Relaxed surfaces of CaPt3Ti4O12 (Im-3)

Miller indices refer to the conventional cell with roughly a = 7.5 Å. A slab's termination, or an adsorbate's site, needn't be the most stable one. Unless it was free, the lattice is the bulk crystal's, which may come from another functional.

A (301) slab (5 Ca, 60 O, 15 Pt and 20 Ti atoms), relaxed in r2SCAN with the first 38 atoms held:
100
Lattice="7.5174 0 0 3.7587 11.8861 0 0 0 27.5453" pbc="T T F"
O 1.554 3.624 11.491
O 5.963 3.624 11.491
O 3.759 7.833 11.509
O 7.517 11.756 11.625
Ti 1.879 0 12.264
Ti 5.638 0 12.264
Pt 3.759 5.943 12.264
Pt 7.517 5.943 12.264
O 7.517 0.13 12.904
O 3.759 4.053 13.02
O 5.963 8.262 13.038
O 9.072 8.262 13.038
O 2.445 1.68 13.167
O 5.073 1.68 13.167
Ti 1.879 3.566 13.453
Ti 5.638 3.566 13.453
Ca 3.759 9.509 13.453
Pt 7.517 9.509 13.453
O 6.203 5.452 13.739
O 8.831 5.452 13.739
O 7.517 3.079 13.887
O 5.963 10.755 13.869
O 9.072 10.755 13.869
O 3.759 7.002 14.003
Pt 3.759 1.189 14.642
Pt 7.517 1.189 14.642
Ti 5.638 7.132 14.642
Ti 9.397 7.132 14.642
O 7.517 7.261 15.281
O 2.204 3.508 15.415
O 5.313 3.508 15.415
O 3.759 11.185 15.397
O 5.073 8.812 15.544
O 9.962 8.812 15.544
Pt 3.759 4.754 15.83
Ca 7.517 4.754 15.83
Ti 5.638 10.698 15.83
Ti 9.397 10.698 15.83
O 7.517 1.039 7.801
Pt 3.759 3.872 8.093
O 2.103 2.66 8.152
O 5.414 2.66 8.152
Pt 7.517 3.013 8.242
O 2.392 5.35 8.294
O 5.126 5.35 8.294
O 3.759 0.617 8.498
Ti 1.74 0.871 8.731
Ti 5.778 0.871 8.731
Pt 3.759 6.82 8.669
Ca 7.517 7.267 8.661
O 5.455 10.882 8.721
O 9.58 10.882 8.721
O 5.248 8.064 9.117
O 9.786 8.064 9.117
Pt 7.517 10.616 9.144
O 7.517 4.841 9.205
Pt 3.759 10.549 9.897
Ti 1.839 4.985 10.099
Ti 5.679 4.985 10.099
O 7.517 8.86 10.277
O 1.59 1.157 10.603
O 5.927 1.157 10.603
O 3.759 4.79 10.625
O 6.263 6.542 10.839
O 8.772 6.542 10.839
Ti 5.594 8.442 10.869
Ti 9.44 8.442 10.869
Pt 7.517 2.387 11.024
Ca 3.759 2.316 11.193
O 5.13 10.245 11.316
O 9.905 10.245 11.316
O 2.432 0.6 16.071
O 5.085 0.6 16.071
O 2.206 6.001 16.22
O 5.311 6.001 16.22
O 7.517 2.235 16.383
O 7.517 10.131 16.392
Pt 3.759 8.308 16.989
Ti 1.885 2.363 17.206
Ti 5.632 2.363 17.206
Pt 7.517 8.246 17.199
O 3.759 2.342 17.572
O 5.345 10.668 17.886
O 9.69 10.668 17.886
O 1.412 4.036 17.974
O 6.105 4.036 17.974
O 7.517 6.359 18.002
Ca 3.759 0.099 18.079
Ti 2.061 5.673 18.059
Ti 5.456 5.673 18.059
Pt 7.517 0.033 18.339
O 5.098 7.688 18.388
O 9.937 7.688 18.388
O 1.528 1.254 18.59
O 5.989 1.254 18.59
O 3.759 5.453 18.796
O 7.517 9.238 19.132
Ti 5.407 9.289 19.078
Ti 9.628 9.289 19.078
O 3.759 9.408 20.004

A (100) slab (3 Ca, 36 O, 9 Pt and 12 Ti atoms), relaxed in r2SCAN with the first 24 atoms held:
60
Lattice="7.5174 0 0 0 7.5174 0 0 0 26.2962" pbc="T T F"
Ti 1.879 1.879 11.269
Ti 5.638 1.879 11.269
Ti 1.879 5.638 11.269
Ti 5.638 5.638 11.269
O 1.314 0 11.594
O 6.203 0 11.594
O 3.759 1.554 11.834
O 3.759 5.963 11.834
Pt 0 0 13.148
Pt 3.759 0 13.148
O 1.554 2.445 13.148
O 5.963 2.445 13.148
Pt 0 3.759 13.148
Ca 3.759 3.759 13.148
O 1.554 5.073 13.148
O 5.963 5.073 13.148
O 3.759 1.554 14.462
O 3.759 5.963 14.462
O 1.314 0 14.702
O 6.203 0 14.702
Ti 1.879 1.879 15.027
Ti 5.638 1.879 15.027
Ti 1.879 5.638 15.027
Ti 5.638 5.638 15.027
O 2.532 3.55 7.724
O 4.986 3.968 7.724
O 7.307 2.254 7.792
O 0.21 5.264 7.792
Ti 5.555 2.336 7.884
Ti 1.963 5.181 7.884
Pt 0 3.759 9.192
Pt 3.759 0 9.278
Pt 3.759 3.759 9.3
O 5.303 1.253 9.398
O 2.215 6.264 9.398
Ca 0 0 9.454
O 2.25 1.278 9.582
O 5.267 6.239 9.582
O 7.449 2.258 10.569
O 0.068 5.26 10.569
O 5.077 3.732 10.871
O 2.441 3.785 10.871
O 2.441 3.732 15.426
O 5.077 3.785 15.426
O 0.068 2.258 15.727
O 7.449 5.26 15.727
O 5.267 1.278 16.714
O 2.25 6.239 16.714
Ca 0 0 16.842
O 2.215 1.253 16.898
O 5.303 6.264 16.898
Pt 3.759 0 17.018
Pt 3.759 3.759 16.996
Pt 0 3.759 17.104
Ti 1.963 2.336 18.412
Ti 5.555 5.181 18.412
O 0.21 2.254 18.504
O 7.307 5.264 18.504
O 4.986 3.55 18.572
O 2.532 3.968 18.572

A (110) slab (2 Ca, 24 O, 6 Pt and 8 Ti atoms), relaxed in r2SCAN with the first 16 atoms held:
40
Lattice="6.5103 0 0 -2.1701 6.138 0 0 0 25.0216" pbc="T T F"
O 2.684 2.705 10.927
Ti 1.085 1.534 11.097
Pt 4.34 1.534 11.097
Pt 0 4.603 11.097
Ti 3.255 4.603 11.097
O 5.996 0.364 11.267
O 2.031 0.173 12.196
O 4.854 4.165 12.196
O 0.514 2.336 12.826
O 2.309 4.874 12.826
O 4.479 1.436 13.125
Ca 0 0 13.755
Ti 3.255 0 13.755
Ti -1.085 3.069 13.755
Pt 2.17 3.069 13.755
O -0.139 4.702 14.384
O -0.171 1.987 7.53
O 2.41 5.637 7.53
O 0.045 4.572 8.027
Pt 6.291 0.155 8.355
Ca 2.055 3.15 8.458
Ti -0.997 3.112 8.649
Ti 1.073 6.041 8.649
O 4 1.775 9
O 1.496 0.855 9.277
O 4.033 4.443 9.277
O 0.182 2.914 10.093
O 1.654 4.996 10.093
O 2.005 1.272 14.658
O 3.809 3.823 14.658
O -0.472 2.021 15.364
O 2.277 5.909 15.364
Pt 4.393 1.497 16.385
Ti 1.272 1.647 16.351
Ti 3.212 4.389 16.351
O -1.904 5.95 16.714
O 1.56 3.5 16.92
Pt -0.314 4.826 17.044
O 2.637 0.68 17.186
O 4.579 3.425 17.186

A (321) slab (6 Ca, 72 O, 18 Pt and 24 Ti atoms), relaxed in r2SCAN with the first 50 atoms held:
120
Lattice="6.5103 0 0 -2.1701 16.2395 0 0 0 28.7211" pbc="T T F"
Ca 0 3.48 11.993
Ti 3.255 3.48 11.993
Ti -1.085 11.6 11.993
Pt 2.17 11.6 11.993
O 0.514 15.823 12.359
O 2.031 4.978 12.457
O 4.854 9.751 12.453
O 2.031 13.573 12.472
O -0.514 5.854 12.82
O 4.479 15.071 12.937
Ti 1.085 0.58 12.997
Pt 4.34 0.58 12.997
Pt 0 8.7 12.997
Ti 3.255 8.7 12.997
O 2.031 2.329 13.058
O 0.514 11.545 13.175
O 4.479 3.827 13.522
O 1.656 7.649 13.541
O 4.479 12.422 13.537
O 5.996 1.576 13.635
Ti 1.085 5.8 14.002
Pt 4.34 5.8 14.002
Ca 0 13.92 14.002
Ti 3.255 13.92 14.002
O 2.684 10.023 14.368
O 0.514 3.951 14.463
O 4.201 7.773 14.481
O 2.031 15.418 14.466
O 1.656 0.054 14.829
O 0.139 9.271 14.946
Pt 2.17 2.9 15.006
Ti 5.425 2.9 15.006
Ti 1.085 11.02 15.006
Pt 4.34 11.02 15.006
O 2.031 12.768 15.067
O 2.684 5.745 15.184
O 0.139 6.622 15.546
O 4.479 14.266 15.531
O 3.826 1.849 15.55
O -0.514 12.016 15.644
Pt 0 0 16.011
Ti 3.255 0 16.011
Ti -1.085 8.12 16.011
Ca 2.17 8.12 16.011
O 4.854 4.223 16.377
O -0.139 1.973 16.49
O 4.201 9.618 16.475
O 0.514 14.39 16.472
O 1.656 10.494 16.838
O 2.309 3.471 16.955
O -0.348 14.002 7.489
O 2.469 4.598 8.068
Ca 1.906 15.228 8.2
O 6.148 0.179 8.271
O 4.446 11.494 8.253
Ti -1.335 15.001 8.606
Pt 4.282 4.129 8.801
Pt -0.317 12.349 8.778
O 3.808 1.28 8.929
O 2.107 10.414 9.028
O 3.773 13.89 9.085
O 6.062 3.107 9.155
Ti 1.157 4.222 9.168
Ti 3.01 12.006 9.195
O 2.009 7.899 9.538
O 1.382 13.248 9.452
Ti 5.46 1.317 9.693
O 0.116 15.567 9.661
Pt 2.085 1.283 9.958
Ca 4.219 9.355 9.959
O 0.358 5.59 10.216
Ti 1.112 9.325 10.222
O -0.331 10.817 10.199
O 1.957 3.217 10.504
O 2.595 15.574 10.497
O 4.485 4.677 10.865
Pt 2.049 6.437 10.891
O -0.336 8.156 10.928
O 3.799 11.604 10.858
Ti 1.139 14.482 11.046
Pt 4.203 14.476 11.007
O 0.426 1.165 11.109
Ti 5.312 6.347 11.22
O 4.437 2.031 11.493
O 3.725 7.424 11.456
O -0.598 13.424 11.502
O 2.355 9.662 11.578
O 4.184 6.942 16.918
Pt 0.004 5.231 17.02
O 4.866 -0.001 17.096
Pt 2.105 13.38 17.077
Ti 3.34 5.242 17.154
Ti -1.019 13.304 17.305
O 0.189 8.357 17.463
O 2.44 0.803 17.641
O 1.668 6.271 17.613
O 3.718 12.315 17.677
Ti 3.42 10.506 17.927
Pt 0.016 10.264 18.024
Ti 1.198 2.232 18.193
Ca 4.38 2.261 18.215
O -0.114 3.807 18.417
O -0.215 12.175 18.355
O -1.361 14.659 18.62
Ti 3.453 15.689 18.73
O 2.046 14.168 18.891
O 0 1.056 19.019
O 4.003 4.776 18.992
Ti 1.17 7.537 19.023
O 2.426 9.048 18.967
O 4.831 9.889 19.038
Pt 0.504 15.502 19.106
O 2.189 2.84 19.548
Pt 4.071 8.074 19.545
Ti -0.642 5.147 19.638
O 4.248 0.263 19.691
O -0.519 7.095 19.745
Pt 2.259 4.78 19.982
O 2.503 6.796 20.139
O 0.447 4.695 20.901
